Relaxed structures from a DFT study of SiFI adsorbed on Si-terminated Mo3Si(110)

They can include metastable forms and reference structures, such as a clean host or a free molecule. Learned potentials proposed many of the starting structures, and made any amorphous part.

A slab (FIMo48Si25), relaxed in rev-vdW-DF2 with the first 32 atoms held:
75
Lattice="11.9807 0 0 -3.9936 11.2955 0 0 0 22.5" pbc="T T F"
Si 5.99 0 6
Si 9.984 1.412 6
Si 1.997 2.824 6
Si 5.99 4.236 6
Si -1.997 5.648 6
Si 1.997 7.06 6
Si 5.99 8.472 6
Si -1.997 9.884 6
Mo 0.499 0.706 6.865
Mo 3.494 0.706 6.865
Mo -0.499 3.53 6.865
Mo 8.486 3.53 6.865
Mo 4.493 6.354 6.865
Mo 7.488 6.354 6.865
Mo 0.499 9.178 6.865
Mo 3.494 9.178 6.865
Mo 7.987 0.706 7.729
Mo 5.99 2.118 7.729
Mo 3.994 3.53 7.729
Mo 1.997 4.942 7.729
Mo 0 6.354 7.729
Mo -1.997 7.766 7.729
Mo 7.987 9.178 7.729
Mo 5.99 10.589 7.729
Mo 1.498 2.118 8.594
Mo 10.483 2.118 8.594
Mo 6.489 4.942 8.594
Mo 9.485 4.942 8.594
Mo 2.496 7.766 8.594
Mo 5.491 7.766 8.594
Mo -1.498 10.589 8.594
Mo 1.498 10.589 8.594
Si 0.001 0.013 9.439
Si 3.995 1.397 9.436
Si 7.991 2.822 9.43
Si -0.008 4.223 9.431
Si 4.006 5.657 9.439
Si 7.971 7.049 9.439
Si 0.008 8.477 9.428
Si 3.983 9.884 9.446
Mo 9.412 0.631 10.324
Mo 5.454 3.441 10.318
Mo 2.565 3.614 10.321
Mo 1.439 6.267 10.318
Mo -1.439 6.439 10.316
Mo -2.561 9.089 10.313
Mo 6.522 9.277 10.321
Mo 6.563 0.78 10.35
Mo 0.004 2.128 11.15
Mo -0.026 10.566 11.132
Mo 1.991 0.706 11.152
Mo 9.985 3.534 11.155
Mo 7.988 4.945 11.161
Mo 5.988 6.351 11.161
Mo 3.989 7.757 11.164
Mo 1.992 9.158 11.155
Mo 4.416 2.043 12.064
Mo 0.453 4.874 12.102
Mo 3.546 5.001 12.12
Mo 8.446 7.71 12.112
Mo -0.457 7.826 12.105
Mo 7.545 10.679 12.088
Mo 7.614 2.267 12.205
Mo 4.417 10.466 12.196
Si 9.964 1.346 12.686
Si 2.039 2.887 12.692
Si 5.943 4.175 12.702
Si -1.952 5.713 12.686
Si 1.952 6.987 12.691
Si 6.054 8.53 12.683
Si -2.049 9.821 12.684
Si 1.94 11.293 12.674
Si 6.994 1.3 14.363
I 4.268 10.454 15.162
F 6.227 1.774 15.705

A slab (FIMo48Si25), relaxed in rev-vdW-DF2 with the first 32 atoms held:
75
Lattice="11.9807 0 0 -3.9936 11.2955 0 0 0 22.5" pbc="T T F"
Si 5.99 0 6
Si 9.984 1.412 6
Si 1.997 2.824 6
Si 5.99 4.236 6
Si -1.997 5.648 6
Si 1.997 7.06 6
Si 5.99 8.472 6
Si -1.997 9.884 6
Mo 0.499 0.706 6.865
Mo 3.494 0.706 6.865
Mo -0.499 3.53 6.865
Mo 8.486 3.53 6.865
Mo 4.493 6.354 6.865
Mo 7.488 6.354 6.865
Mo 0.499 9.178 6.865
Mo 3.494 9.178 6.865
Mo 7.987 0.706 7.729
Mo 5.99 2.118 7.729
Mo 3.994 3.53 7.729
Mo 1.997 4.942 7.729
Mo 0 6.354 7.729
Mo -1.997 7.766 7.729
Mo 7.987 9.178 7.729
Mo 5.99 10.589 7.729
Mo 1.498 2.118 8.594
Mo 10.483 2.118 8.594
Mo 6.489 4.942 8.594
Mo 9.485 4.942 8.594
Mo 2.496 7.766 8.594
Mo 5.491 7.766 8.594
Mo -1.498 10.589 8.594
Mo 1.498 10.589 8.594
Si 0.004 0.018 9.44
Si 3.998 1.419 9.447
Si 7.992 2.84 9.438
Si -0.006 4.221 9.438
Si 4.012 5.652 9.442
Si 7.981 7.051 9.432
Si 0.006 8.485 9.428
Si 3.988 9.874 9.435
Mo 9.404 0.646 10.323
Mo 6.535 0.792 10.295
Mo 2.57 3.6 10.314
Mo 1.438 6.265 10.313
Mo -1.433 6.442 10.317
Mo -2.556 9.097 10.318
Mo 6.552 9.267 10.318
Mo 5.462 3.443 10.365
Mo 8.001 4.957 11.142
Mo 1.988 9.169 11.145
Mo 1.992 0.703 11.165
Mo -0.003 2.115 11.165
Mo 9.995 3.545 11.164
Mo 6.006 6.379 11.15
Mo 3.995 7.768 11.153
Mo -0.003 10.59 11.159
Mo 0.458 4.89 12.115
Mo 3.535 5.03 12.079
Mo 8.44 7.705 12.108
Mo -0.454 7.833 12.098
Mo 4.441 10.504 12.082
Mo 7.525 10.662 12.111
Mo 4.393 1.962 12.191
Mo 7.568 2.206 12.195
Si 6.076 0.048 12.646
Si 9.931 1.354 12.708
Si 2.032 2.912 12.68
Si 5.927 4.266 12.721
Si -1.956 5.713 12.689
Si 1.953 7.001 12.684
Si 6.036 8.541 12.69
Si -2.047 9.821 12.687
Si 6.742 2.716 14.418
I 4.464 1.755 15.168
F 7.29 3.369 15.792

A slab (FIMo48Si25), relaxed in rev-vdW-DF2 with the first 32 atoms held:
75
Lattice="11.9807 0 0 -3.9936 11.2955 0 0 0 22.5" pbc="T T F"
Si 5.99 0 6
Si 9.984 1.412 6
Si 1.997 2.824 6
Si 5.99 4.236 6
Si -1.997 5.648 6
Si 1.997 7.06 6
Si 5.99 8.472 6
Si -1.997 9.884 6
Mo 0.499 0.706 6.865
Mo 3.494 0.706 6.865
Mo -0.499 3.53 6.865
Mo 8.486 3.53 6.865
Mo 4.493 6.354 6.865
Mo 7.488 6.354 6.865
Mo 0.499 9.178 6.865
Mo 3.494 9.178 6.865
Mo 7.987 0.706 7.729
Mo 5.99 2.118 7.729
Mo 3.994 3.53 7.729
Mo 1.997 4.942 7.729
Mo 0 6.354 7.729
Mo -1.997 7.766 7.729
Mo 7.987 9.178 7.729
Mo 5.99 10.589 7.729
Mo 1.498 2.118 8.594
Mo 10.483 2.118 8.594
Mo 6.489 4.942 8.594
Mo 9.485 4.942 8.594
Mo 2.496 7.766 8.594
Mo 5.491 7.766 8.594
Mo -1.498 10.589 8.594
Mo 1.498 10.589 8.594
Si 0.015 0.009 9.436
Si 3.988 1.399 9.432
Si 7.985 2.819 9.445
Si -0.006 4.234 9.441
Si 3.997 5.66 9.437
Si 7.976 7.043 9.435
Si -0.005 8.474 9.438
Si 3.986 9.873 9.429
Mo 9.443 0.618 10.306
Mo 5.426 3.448 10.312
Mo 2.559 3.611 10.314
Mo -1.449 6.437 10.323
Mo -2.546 9.084 10.307
Mo 6.554 9.265 10.314
Mo 6.539 0.762 10.372
Mo 1.431 6.296 10.35
Mo 4.022 7.776 11.129
Mo 1.989 9.164 11.127
Mo -0.019 10.579 11.127
Mo 1.995 0.708 11.155
Mo -0.002 2.114 11.156
Mo 9.982 3.528 11.157
Mo 7.986 4.936 11.157
Mo 5.994 6.346 11.156
Mo 4.441 2.059 12.1
Mo 7.56 2.212 12.08
Mo 0.422 4.837 12.078
Mo 3.55 4.984 12.104
Mo 8.427 7.696 12.086
Mo 4.463 10.536 12.075
Mo 7.526 10.651 12.113
Mo -0.454 7.871 12.168
Si 9.941 1.349 12.692
Si 2.039 2.885 12.688
Si 5.947 4.165 12.692
Si -1.951 5.724 12.694
Si 1.983 6.925 12.724
Si 6.038 8.534 12.687
Si -2.071 9.833 12.666
Si 5.991 0.103 12.8
Si 2.141 9.2 13.702
F 3.292 9.099 14.848
I -0.005 8.65 15.077

A slab (FIMo48Si25), relaxed in rev-vdW-DF2 with the first 32 atoms held:
75
Lattice="11.9807 0 0 -3.9936 11.2955 0 0 0 22.5" pbc="T T F"
Si 5.99 0 6
Si 9.984 1.412 6
Si 1.997 2.824 6
Si 5.99 4.236 6
Si -1.997 5.648 6
Si 1.997 7.06 6
Si 5.99 8.472 6
Si -1.997 9.884 6
Mo 0.499 0.706 6.865
Mo 3.494 0.706 6.865
Mo -0.499 3.53 6.865
Mo 8.486 3.53 6.865
Mo 4.493 6.354 6.865
Mo 7.488 6.354 6.865
Mo 0.499 9.178 6.865
Mo 3.494 9.178 6.865
Mo 7.987 0.706 7.729
Mo 5.99 2.118 7.729
Mo 3.994 3.53 7.729
Mo 1.997 4.942 7.729
Mo 0 6.354 7.729
Mo -1.997 7.766 7.729
Mo 7.987 9.178 7.729
Mo 5.99 10.589 7.729
Mo 1.498 2.118 8.594
Mo 10.483 2.118 8.594
Mo 6.489 4.942 8.594
Mo 9.485 4.942 8.594
Mo 2.496 7.766 8.594
Mo 5.491 7.766 8.594
Mo -1.498 10.589 8.594
Mo 1.498 10.589 8.594
Si 0.006 0.018 9.444
Si 3.984 1.4 9.448
Si 7.993 2.824 9.439
Si -0.003 4.222 9.432
Si 4.005 5.658 9.439
Si 7.979 7.057 9.427
Si 3.981 9.867 9.444
Si -0.003 8.468 9.451
Mo 9.403 0.631 10.317
Mo 6.534 0.776 10.287
Mo 5.455 3.437 10.326
Mo 2.561 3.613 10.313
Mo 1.446 6.268 10.313
Mo -2.562 9.104 10.317
Mo 6.547 9.265 10.313
Mo -1.459 6.412 10.377
Mo 9.988 3.528 11.11
Mo 7.971 4.943 11.091
Mo 5.989 6.353 11.139
Mo 2.006 0.707 11.167
Mo 0.009 2.12 11.161
Mo 3.992 7.766 11.165
Mo 1.987 9.17 11.169
Mo -0.004 10.578 11.17
Mo 4.482 2.085 12.105
Mo 0.457 4.887 12.087
Mo 3.551 5 12.1
Mo 8.442 7.709 12.087
Mo -0.449 7.839 12.102
Mo 4.438 10.53 12.098
Mo 7.533 10.646 12.115
Mo 7.61 2.298 12.151
Si 6.056 0.102 12.671
Si 9.95 1.335 12.679
Si 2.051 2.895 12.688
Si 1.955 6.988 12.694
Si 6.034 8.535 12.682
Si -2.047 9.819 12.7
Si 5.97 4.225 12.781
Si -2 5.673 12.811
Si 8.753 3.806 13.806
F 9.643 3.352 15.1
I 6.771 5.113 15.31

A slab (FIMo48Si25), relaxed in rev-vdW-DF2 with the first 32 atoms held:
75
Lattice="11.9807 0 0 -3.9936 11.2955 0 0 0 22.5" pbc="T T F"
Si 5.99 0 6
Si 9.984 1.412 6
Si 1.997 2.824 6
Si 5.99 4.236 6
Si -1.997 5.648 6
Si 1.997 7.06 6
Si 5.99 8.472 6
Si -1.997 9.884 6
Mo 0.499 0.706 6.865
Mo 3.494 0.706 6.865
Mo -0.499 3.53 6.865
Mo 8.486 3.53 6.865
Mo 4.493 6.354 6.865
Mo 7.488 6.354 6.865
Mo 0.499 9.178 6.865
Mo 3.494 9.178 6.865
Mo 7.987 0.706 7.729
Mo 5.99 2.118 7.729
Mo 3.994 3.53 7.729
Mo 1.997 4.942 7.729
Mo 0 6.354 7.729
Mo -1.997 7.766 7.729
Mo 7.987 9.178 7.729
Mo 5.99 10.589 7.729
Mo 1.498 2.118 8.594
Mo 10.483 2.118 8.594
Mo 6.489 4.942 8.594
Mo 9.485 4.942 8.594
Mo 2.496 7.766 8.594
Mo 5.491 7.766 8.594
Mo -1.498 10.589 8.594
Mo 1.498 10.589 8.594
Si 0.002 0.009 9.43
Si 3.992 1.405 9.436
Si 7.999 2.836 9.439
Si -0.002 4.219 9.445
Si 3.994 5.649 9.445
Si 7.977 7.046 9.436
Si 0.008 8.484 9.434
Si 3.98 9.874 9.442
Mo 9.422 0.62 10.319
Mo 6.526 0.797 10.319
Mo 5.448 3.453 10.298
Mo 1.431 6.271 10.313
Mo -1.437 6.439 10.317
Mo -2.56 9.087 10.319
Mo 6.546 9.262 10.318
Mo 2.566 3.576 10.358
Mo 1.983 0.682 11.121
Mo -0.011 2.099 11.155
Mo 9.988 3.534 11.162
Mo 7.989 4.949 11.164
Mo 5.996 6.358 11.162
Mo 3.995 7.772 11.16
Mo 1.993 9.179 11.165
Mo -0.013 10.578 11.151
Mo 7.544 2.196 12.084
Mo 0.455 4.897 12.109
Mo 3.574 5.05 12.06
Mo 8.448 7.715 12.108
Mo -0.461 7.833 12.11
Mo 4.442 10.533 12.113
Mo 7.535 10.65 12.107
Mo 4.413 1.988 12.167
Si 6.031 0.069 12.698
Si 9.937 1.35 12.688
Si 1.967 2.875 12.739
Si 5.93 4.143 12.681
Si -1.95 5.714 12.69
Si 1.951 6.998 12.688
Si 6.035 8.543 12.688
Si -2.032 9.846 12.706
Si 3.575 2.058 14.452
F 3.784 3.134 15.638
I 2.53 0.135 15.704
